Relaxed surfaces of Al3BiTe3 (Cm)

Miller indices refer to the conventional cell with roughly a = 8.5 Å, b = 8.5 Å, c = 7.4 Å, beta = 125.3°. A slab's termination, or an adsorbate's site, needn't be the most stable one. Unless it was free, the lattice is the bulk crystal's, which may come from another functional.

A (110) slab (9 Al, 3 Bi and 9 Te atoms), relaxed in r2SCAN+rVV10 with the first 7 atoms held:
21
Lattice="6.0372 0 0 2.9895 6.7703 0 0 0 29.2782" pbc="T T F"
Te 4.604 1.985 12.607
Al 6.123 4.056 13.374
Te 4.51 6.149 13.877
Al 3.015 1.452 14.681
Bi 7.349 3.302 15.669
Al 3.024 5.379 15.966
Te 4.689 0.805 16.671
Te 7.472 6.026 7.091
Al 5.697 1.055 8.433
Te 4.412 3.381 8.429
Al 6.03 5.418 9.161
Bi 1.416 0.494 10.334
Al 2.97 2.688 10.59
Te 7.587 4.824 11.278
Te 4.65 4.761 17.989
Al 3.218 0.001 18.777
Te 1.721 2.181 19.187
Al 3.162 4.259 20.154
Al 5.782 1.585 20.787
Bi 7.404 6.069 21.136
Te 4.774 3.551 22.063

A (010) slab (24 Al, 8 Bi and 24 Te atoms), relaxed in r2SCAN+rVV10:
56
Lattice="7.3279 0 0 -2.3263 13.9816 0 0 0 31.6202" pbc="T T F"
Te 2.262 9.667 7.104
Bi -0.458 13.482 7.17
Al 0.175 11.009 7.714
Te 5.798 9.148 8.598
Te 3.882 2.651 9.143
Al 3.508 0.033 9.214
Te 3.754 13.042 9.209
Te 1.658 6.076 9.282
Al 3.489 10.373 9.251
Al 1.687 3.495 10.032
Al -0.152 7.807 10.419
Bi 6.872 2.671 11.426
Al 4.977 13.942 11.408
Te 5.331 6.107 11.47
Al 2.812 6.965 11.503
Bi 2.096 9.571 11.484
Te 0.116 12.946 11.454
Al 1.155 3.4 13.528
Te 3.717 2.599 13.556
Te -1.17 9.604 13.598
Te 1.478 6.064 13.718
Al 3.582 10.399 13.669
Te 3.814 13.061 13.687
Al 1.266 13.879 13.673
Al -1.087 6.901 13.829
Te -0.068 2.47 15.754
Al 4.825 3.577 15.795
Bi 4.541 6.263 15.825
Al -0.002 10.568 15.825
Bi -0.286 13.254 15.795
Te 2.432 9.461 15.866
Al 1.414 13.891 17.791
Te 1.313 6.07 17.933
Al 6.093 6.888 17.947
Te 3.979 13.054 17.902
Te 3.657 2.614 18.022
Al 1.082 3.409 17.951
Te -1.11 9.59 18.064
Al 3.656 10.391 18.093
Bi -0.405 2.581 20.137
Al -2.015 13.956 20.117
Te 4.943 5.956 20.166
Al 2.477 6.951 20.212
Bi 2.045 9.662 20.194
Te 0.504 13.098 20.15
Al 4.675 0.816 21.202
Al 4.188 10.486 21.588
Te 4.159 13.066 22.339
Al 0.988 3.382 22.369
Te 1.254 6.051 22.412
Al 6.009 7.024 22.406
Te -0.945 9.642 22.477
Te 3.297 2.158 23.022
Al 5.002 4.018 23.906
Te -0.238 2.676 24.516
Bi 4.369 6.491 24.451

A (20-1) slab (12 Al, 4 Bi and 12 Te atoms), relaxed in r2SCAN+rVV10 with the first 14 atoms held:
28
Lattice="7.4009 0 0 -2.4273 6.9915 0 0 0 29.713" pbc="T T F"
Te 0.046 2.496 11.477
Te 2.631 6.13 11.477
Al 2.546 3.454 11.584
Al 3.745 0.063 13.619
Al 6.142 3.433 13.619
Te -1.19 6.111 13.553
Bi 3.55 2.739 13.988
Te 0.192 2.6 15.725
Te 2.581 5.957 15.725
Al -2.32 6.915 15.831
Te 3.773 2.581 17.801
Al -1.121 3.525 17.866
Al 1.276 6.894 17.866
Bi -1.315 6.201 18.236
Te -0.011 2.749 7.192
Te 2.373 6.1 7.192
Al 6.943 0.326 7.829
Te 3.642 2.674 9.29
Al -1.228 3.544 9.316
Al 1.223 6.989 9.316
Bi -1.339 6.217 9.735
Te 0.122 2.404 19.973
Te 2.743 6.087 19.973
Al 2.629 3.395 20.08
Al 3.32 0.191 21.48
Al 5.882 3.792 21.48
Bi 3.618 2.691 22.536
Te -0.912 5.914 22.766

A (021) slab (12 Al, 4 Bi and 12 Te atoms), relaxed in r2SCAN+rVV10 with the first 10 atoms held:
28
Lattice="7.4009 0 0 0.0964 8.4949 0 0 0 28.3211" pbc="T T F"
Te 2.619 4.222 11.546
Te 6.2 6.298 11.548
Te 2.569 8.471 11.684
Al 6.172 2.137 14.1
Al 2.535 4.351 14.221
Al 6.131 6.385 14.226
Bi 3.539 6.761 14.916
Te 0.084 0.003 15.042
Te 3.665 2.079 15.044
Te 7.435 4.252 15.18
Te 4.959 3.722 7.658
Al 0.06 4.189 7.944
Bi 1.196 6.656 7.912
Al 3.866 5.999 8.034
Te 1.433 2.026 8.078
Te 5.202 8.194 8.061
Al 4.971 0.057 10.624
Al 1.155 2.079 10.648
Al 1.304 6.38 10.615
Bi 5.969 2.464 11.419
Al 3.811 6.237 17.539
Al 0.053 0.183 17.639
Al 3.647 2.361 17.665
Te 4.885 0.043 18.676
Bi 1.051 2.518 18.747
Te 4.934 4.287 18.841
Te 1.322 6.524 18.765
Al 2.3 0.291 19.545
